Relaxed structures: Fm-3m CaF2(111) on R-3m KPrTe2(0001)

8 cells of CaF2(111) on 6 of KPrTe2(0001), with [10-1] along [1-100]; the film is strained by +4.4% and +4.4% in the plane and −4.0% along its normal. The learned potential PET-MAD placed the film on the substrate, for up to three pairs of terminations. DFT then relaxed up to 6 Å on each side of the interface, with the rest of the substrate held and the rest of the film rigid, and the same atoms of each slab alone.

The interface (48 Ca, 96 F, 18 K, 18 Pr and 36 Te atoms), relaxed in r2SCAN+rVV10:
216
Lattice="-6.9392 -4.0064 0 6.9392 -12.0191 0 0 0 56" pbc="T T F"
K 2.289 -12.036 6.561
K -0.024 -8.029 6.561
K -2.337 -4.023 6.561
Te -0.02 -13.369 8.501
Te -2.334 -9.363 8.501
Te 2.333 -9.339 8.474
Te -4.647 -5.356 8.501
Te 0.02 -5.332 8.474
Te -2.293 -1.326 8.474
Pr -0.021 -10.697 10.301
Pr 4.644 -10.678 10.291
Pr -2.334 -6.691 10.301
Pr 2.331 -6.671 10.291
Pr -4.647 -2.685 10.301
Pr 0.018 -2.665 10.291
Te 2.313 -12.019 12.095
Te 0 -8.013 12.095
Te 4.626 -8.013 12.095
Te -2.313 -4.006 12.095
Te 2.313 -4.006 12.095
Te 0 0 12.095
K 0 -13.354 14.371
K -2.313 -9.348 14.371
K 2.313 -9.348 14.371
K -4.626 -5.342 14.371
K 0 -5.342 14.371
K -2.313 -1.335 14.371
Te 0 -10.684 16.647
Te 4.626 -10.684 16.647
Te -2.313 -6.677 16.647
Te 2.313 -6.677 16.647
Te -4.626 -2.671 16.647
Te 0 -2.671 16.647
Pr 2.313 -12.019 18.431
Pr 0 -8.013 18.431
Pr 4.626 -8.013 18.431
Pr -2.313 -4.006 18.431
Pr 2.313 -4.006 18.431
Pr 0 0 18.431
Te 0 -13.354 20.215
Te -2.313 -9.348 20.215
Te 2.313 -9.348 20.215
Te -4.626 -5.342 20.215
Te 0 -5.342 20.215
Te -2.313 -1.335 20.215
K 0 -10.684 22.491
K 4.626 -10.684 22.491
K -2.313 -6.677 22.491
K 2.313 -6.677 22.491
K -4.626 -2.671 22.491
K 0 -2.671 22.491
Te 2.313 -12.019 24.767
Te 0 -8.013 24.767
Te 4.626 -8.013 24.767
Te -2.313 -4.006 24.767
Te 2.313 -4.006 24.767
Te 0 0 24.767
Pr -0.023 -13.375 26.54
Pr -2.335 -9.347 26.532
Pr -4.639 -5.351 26.545
Pr 2.334 -9.338 26.566
Pr 0.019 -5.328 26.575
Pr -2.296 -1.324 26.578
Te -0.056 -10.706 28.329
Te -2.345 -6.688 28.339
Te -4.66 -2.699 28.348
Te 4.649 -10.668 28.369
Te 2.358 -6.652 28.357
Te 0.044 -2.643 28.376
K 2.228 -12.022 30.226
K 0.029 -8.027 30.203
K -2.276 -3.975 30.272
F 1.067 -12.429 32.703
F 0.897 -8.459 32.691
F -2.52 -2.536 32.686
F -2.469 -6.354 32.779
F 4.38 -10.478 32.89
F -2.512 -10.43 32.923
F -5.98 -4.425 32.949
F 0.912 -4.439 32.887
Ca -0.209 -14.473 33.45
Ca -0.221 -10.451 33.511
Ca -3.685 -8.446 33.46
Ca 3.277 -8.437 33.465
Ca -0.177 -2.43 33.48
Ca 3.287 -12.453 33.591
Ca -0.227 -6.383 33.583
Ca -3.704 -4.447 33.575
F -1.284 -12.469 34.194
F 5.535 -12.521 34.228
F 2.06 -10.428 34.24
F -1.344 -8.388 34.23
F -4.785 -6.46 34.233
F 2.062 -6.491 34.223
F 2.149 -14.409 34.253
F -1.392 -4.406 34.281
F -0.206 -14.48 35.743
F 3.26 -12.425 35.839
F -0.229 -10.44 35.79
F -3.676 -8.472 35.754
F 3.293 -8.447 35.751
F -0.212 -6.421 35.839
F -3.697 -4.435 35.834
F -0.179 -2.429 35.789
Ca 2.091 -14.453 36.524
Ca -1.36 -12.458 36.495
Ca 5.592 -12.452 36.513
Ca 2.104 -10.43 36.514
Ca -1.376 -8.446 36.509
Ca -4.833 -6.455 36.514
Ca 2.119 -6.444 36.505
Ca -1.361 -4.42 36.533
F 0.934 -12.455 37.219
F -2.525 -10.453 37.228
F 4.432 -10.434 37.227
F 0.964 -8.446 37.218
F -2.532 -6.453 37.225
F -5.999 -4.431 37.236
F 0.962 -4.432 37.231
F -2.513 -2.429 37.224
F 2.106 -14.453 38.812
F -1.364 -12.449 38.812
F 5.575 -12.449 38.812
F 2.106 -10.446 38.812
F -1.364 -8.443 38.812
F -4.833 -6.44 38.812
F 2.106 -6.44 38.812
F -1.364 -4.437 38.812
Ca 0.949 -12.449 39.522
Ca -2.521 -10.446 39.522
Ca 4.418 -10.446 39.522
Ca 0.949 -8.443 39.522
Ca -2.521 -6.44 39.522
Ca -5.99 -4.436 39.522
Ca 0.949 -4.436 39.522
Ca -2.521 -2.433 39.522
F -0.208 -14.454 40.232
F 3.261 -12.451 40.232
F -0.208 -10.448 40.232
F -3.678 -8.444 40.232
F 3.261 -8.444 40.232
F -0.208 -6.441 40.232
F -3.678 -4.438 40.232
F -0.208 -2.435 40.232
F 0.949 -12.449 41.82
F -2.52 -10.446 41.82
F 4.419 -10.446 41.82
F 0.949 -8.443 41.82
F -2.52 -6.44 41.82
F -5.99 -4.437 41.82
F 0.949 -4.437 41.82
F -2.52 -2.433 41.82
Ca -0.208 -14.452 42.53
Ca 3.262 -12.449 42.53
Ca -0.208 -10.446 42.53
Ca -3.678 -8.443 42.53
Ca 3.262 -8.443 42.53
Ca -0.208 -6.44 42.53
Ca -3.677 -4.436 42.53
Ca -0.208 -2.433 42.53
F 2.105 -14.454 43.24
F -1.365 -12.451 43.24
F 5.574 -12.451 43.24
F 2.105 -10.448 43.24
F -1.365 -8.444 43.24
F -4.834 -6.441 43.24
F 2.105 -6.441 43.24
F -1.365 -4.438 43.24
F -0.206 -14.455 44.83
F 3.263 -12.452 44.83
F -0.206 -10.449 44.83
F -3.676 -8.446 44.83
F 3.263 -8.446 44.83
F -0.207 -6.442 44.83
F -3.676 -4.439 44.83
F -0.206 -2.436 44.83
Ca 2.101 -14.454 45.543
Ca -1.368 -12.451 45.543
Ca 5.571 -12.451 45.543
Ca 2.101 -10.448 45.543
Ca -1.369 -8.444 45.543
Ca -4.838 -6.441 45.543
Ca 2.101 -6.441 45.543
Ca -1.368 -4.438 45.543
F 0.95 -12.453 46.261
F -2.52 -10.45 46.261
F 4.419 -10.45 46.261
F 0.95 -8.447 46.261
F -2.52 -6.444 46.261
F -5.989 -4.441 46.261
F 0.95 -4.441 46.261
F -2.52 -2.437 46.261
F 2.111 -14.457 47.819
F -1.359 -12.453 47.819
F 5.58 -12.453 47.819
F 2.111 -10.45 47.819
F -1.359 -8.447 47.819
F -4.829 -6.444 47.819
F 2.111 -6.444 47.819
F -1.359 -4.441 47.819
Ca 0.95 -12.456 48.544
Ca -2.52 -10.453 48.544
Ca 4.42 -10.453 48.544
Ca 0.95 -8.45 48.544
Ca -2.519 -6.446 48.544
Ca -5.989 -4.443 48.544
Ca 0.95 -4.443 48.544
Ca -2.519 -2.44 48.544
F -0.203 -14.457 49.274
F 3.266 -12.454 49.274
F -0.203 -10.451 49.274
F -3.673 -8.447 49.274
F 3.266 -8.447 49.274
F -0.203 -6.444 49.274
F -3.673 -4.441 49.274
F -0.203 -2.438 49.274

The strained slab of Fm-3m CaF2(111) alone (48 Ca and 96 F atoms), relaxed in r2SCAN+rVV10:
144
Lattice="-6.9392 -4.0064 0 6.9392 -12.0191 0 0 0 30.24" pbc="T T F"
F 0.939 -12.451 6.901
F -2.53 -10.449 6.901
F 4.41 -10.447 6.901
F 0.939 -8.445 6.903
F -2.53 -6.442 6.902
F -6 -4.439 6.902
F 0.94 -4.439 6.901
F -2.53 -2.436 6.902
Ca -0.218 -14.455 7.61
Ca 3.252 -12.452 7.611
Ca -0.218 -10.449 7.61
Ca -3.688 -8.446 7.611
Ca 3.252 -8.446 7.61
Ca -0.218 -6.442 7.611
Ca -3.687 -4.439 7.61
Ca -0.217 -2.436 7.61
F 2.096 -14.454 8.33
F -1.374 -12.452 8.331
F 5.564 -12.452 8.33
F 2.096 -10.449 8.331
F -1.375 -8.445 8.331
F -4.843 -6.444 8.331
F 2.095 -6.442 8.331
F -1.375 -4.439 8.331
F -0.218 -14.456 9.885
F 3.251 -12.452 9.886
F -0.218 -10.449 9.885
F -3.688 -8.446 9.887
F 3.251 -8.446 9.885
F -0.218 -6.443 9.885
F -3.688 -4.439 9.885
F -0.218 -2.436 9.885
Ca 2.094 -14.456 10.607
Ca -1.376 -12.452 10.608
Ca 5.563 -12.453 10.607
Ca 2.094 -10.45 10.607
Ca -1.376 -8.446 10.607
Ca -4.845 -6.443 10.607
Ca 2.094 -6.443 10.607
Ca -1.376 -4.44 10.608
F 0.937 -12.452 11.318
F -2.532 -10.449 11.318
F 4.407 -10.449 11.318
F 0.938 -8.446 11.319
F -2.532 -6.443 11.318
F -6.001 -4.44 11.318
F 0.937 -4.44 11.318
F -2.532 -2.437 11.318
F 2.093 -14.456 12.906
F -1.376 -12.453 12.906
F 5.563 -12.453 12.906
F 2.093 -10.449 12.906
F -1.377 -8.446 12.906
F -4.846 -6.443 12.906
F 2.093 -6.443 12.906
F -1.377 -4.44 12.906
Ca 0.936 -12.452 13.616
Ca -2.534 -10.449 13.616
Ca 4.406 -10.449 13.616
Ca 0.936 -8.446 13.616
Ca -2.534 -6.443 13.616
Ca -6.003 -4.44 13.616
Ca 0.936 -4.44 13.616
Ca -2.534 -2.436 13.616
F -0.221 -14.457 14.325
F 3.249 -12.454 14.325
F -0.221 -10.451 14.325
F -3.69 -8.448 14.325
F 3.249 -8.448 14.325
F -0.221 -6.444 14.325
F -3.691 -4.441 14.325
F -0.221 -2.438 14.325
F 0.937 -12.453 15.914
F -2.533 -10.449 15.914
F 4.406 -10.449 15.914
F 0.937 -8.446 15.914
F -2.533 -6.443 15.914
F -6.003 -4.44 15.914
F 0.937 -4.44 15.914
F -2.533 -2.437 15.914
Ca -0.221 -14.456 16.624
Ca 3.249 -12.452 16.624
Ca -0.22 -10.449 16.624
Ca -3.69 -8.446 16.624
Ca 3.249 -8.446 16.624
Ca -0.22 -6.443 16.624
Ca -3.69 -4.44 16.624
Ca -0.221 -2.436 16.624
F 2.092 -14.457 17.333
F -1.377 -12.454 17.333
F 5.562 -12.454 17.333
F 2.092 -10.451 17.333
F -1.377 -8.448 17.333
F -4.847 -6.444 17.333
F 2.092 -6.444 17.333
F -1.377 -4.441 17.333
F -0.219 -14.458 18.924
F 3.251 -12.455 18.924
F -0.219 -10.452 18.924
F -3.689 -8.449 18.924
F 3.251 -8.449 18.924
F -0.219 -6.446 18.924
F -3.689 -4.443 18.924
F -0.219 -2.439 18.924
Ca 2.089 -14.457 19.637
Ca -1.381 -12.454 19.637
Ca 5.558 -12.454 19.637
Ca 2.088 -10.451 19.637
Ca -1.381 -8.448 19.637
Ca -4.851 -6.444 19.637
Ca 2.088 -6.444 19.637
Ca -1.381 -4.441 19.637
F 0.937 -12.456 20.355
F -2.533 -10.453 20.355
F 4.407 -10.453 20.355
F 0.937 -8.45 20.355
F -2.532 -6.447 20.355
F -6.002 -4.444 20.355
F 0.937 -4.444 20.355
F -2.533 -2.441 20.355
F 2.098 -14.46 21.912
F -1.372 -12.457 21.912
F 5.568 -12.457 21.912
F 2.098 -10.453 21.912
F -1.372 -8.45 21.912
F -4.841 -6.447 21.912
F 2.098 -6.447 21.912
F -1.372 -4.444 21.912
Ca 0.937 -12.459 22.638
Ca -2.532 -10.456 22.638
Ca 4.407 -10.456 22.638
Ca 0.937 -8.453 22.638
Ca -2.532 -6.45 22.638
Ca -6.002 -4.446 22.638
Ca 0.937 -4.446 22.638
Ca -2.532 -2.443 22.638
F -0.216 -14.46 23.368
F 3.254 -12.457 23.368
F -0.216 -10.454 23.368
F -3.685 -8.451 23.368
F 3.254 -8.451 23.368
F -0.216 -6.447 23.368
F -3.685 -4.444 23.368
F -0.216 -2.441 23.368
